Relaxed surfaces of GaTe3 (P-3m1)

Miller indices refer to the conventional cell with roughly a = 4.2 Å, c = 16.9 Å. A slab's termination, or an adsorbate's site, needn't be the most stable one. Unless it was free, the lattice is the bulk crystal's, which may come from another functional.

A (0001) slab (2 Ga and 6 Te atoms), relaxed in r2SCAN+D4 with the first 4 atoms held:
8
Lattice="4.2027 0 0 -2.1013 3.6396 0 0 0 27.792" pbc="T T F"
Te 0 0 10.88
Te 2.101 1.213 12.966
Te 0 2.426 14.826
Te 0 0 16.912
Te 0 2.426 7.138
Ga 0 0 8.325
Ga 0 0 19.467
Te 2.101 1.213 20.654

A (01-13) slab (8 Ga and 24 Te atoms), relaxed in r2SCAN+D4 with the first 12 atoms held:
32
Lattice="4.2027 0 0 -2.1013 20.152 0 0 0 26.4227" pbc="T T F"
Te 2.101 11.625 11.577
Te 2.101 16.091 11.585
Te 0 0.117 11.779
Te 0 4.583 11.787
Te 0 7.651 12.696
Ga 0 2.43 13.175
Ga 0 15.75 13.248
Te 0 10.529 13.727
Te 0 13.597 14.636
Te 0 18.063 14.644
Te 2.101 2.089 14.838
Te 2.101 6.555 14.846
Te 0 5.243 7.439
Te 2.101 1.752 8.133
Te 0 18.99 8.098
Te 0 9.032 8.583
Te 0 13.727 8.574
Te 2.101 4.712 9.326
Ga 0 11.281 9.858
Ga 2.101 0.302 10.202
Ga 2.101 13.883 10.209
Te 2.101 8.183 10.645
Te 2.101 9.997 15.778
Ga 2.101 4.297 16.213
Ga 2.101 17.878 16.22
Ga 0 6.899 16.565
Te 2.101 13.468 17.096
Te 0 4.453 17.849
Te 0 9.147 17.839
Te 2.101 16.428 18.29
Te 2.101 19.342 18.324
Te 0 12.937 18.984

A (01-13) slab (8 Ga and 24 Te atoms), relaxed in r2SCAN+D4 with the first 12 atoms held:
32
Lattice="4.2027 0 0 -2.1013 20.152 0 0 0 26.4227" pbc="T T F"
Te 2.101 11.625 11.577
Te 2.101 16.091 11.585
Te 0 0.117 11.779
Te 0 4.583 11.787
Te 0 7.651 12.696
Ga 0 2.43 13.175
Ga 0 15.75 13.248
Te 0 10.529 13.727
Te 0 13.597 14.636
Te 0 18.063 14.644
Te 2.101 2.089 14.838
Te 2.101 6.555 14.846
Te 0 5.33 7.422
Te 2.101 1.754 8.142
Te 0 18.967 8.116
Te 0 9.026 8.589
Te 0 13.727 8.578
Te 2.101 4.706 9.285
Ga 0 11.281 9.856
Ga 2.101 0.304 10.204
Ga 2.101 13.89 10.215
Te 2.101 8.171 10.644
Te 2.101 10.009 15.779
Ga 2.101 4.29 16.208
Ga 2.101 17.876 16.219
Ga 0 6.899 16.567
Te 2.101 13.474 17.138
Te 0 4.453 17.844
Te 0 9.154 17.833
Te 2.101 16.426 18.281
Te 2.101 19.365 18.307
Te 0 12.85 19

A (01-12) slab (8 Ga and 24 Te atoms), relaxed in r2SCAN+D4 with the first 12 atoms held:
32
Lattice="4.2027 0 0 0 18.4355 0 0 0 26.751" pbc="T T F"
Te 0 7.884 11.223
Ga 2.101 17.217 11.173
Ga 0 5.53 12.234
Te 2.101 14.863 12.184
Te 0 10.758 12.628
Te 2.101 0.831 12.933
Te 2.101 4.918 13.818
Te 0 13.426 14.123
Ga 0 0.218 14.517
Te 2.101 9.321 14.567
Te 0 16.3 15.528
Ga 2.101 6.967 15.578
Te 2.101 2.632 6.886
Te 0 9.218 7.035
Te 2.101 5.511 7.39
Te 2.101 8.361 8.8
Te 0 12.756 8.799
Ga 2.101 3.732 9.198
Te 0 17.398 9.528
Ga 0 14.783 10.409
Te 0 3.313 10.746
Te 2.101 11.596 10.687
Te 0 2.436 16.005
Te 2.101 12.588 16.064
Ga 0 9.401 16.342
Te 0 6.786 17.223
Ga 2.101 2.017 17.553
Te 0 11.428 17.952
Te 2.101 15.823 17.951
Te 2.101 0.237 19.361
Te 0 14.966 19.716
Te 2.101 3.116 19.865
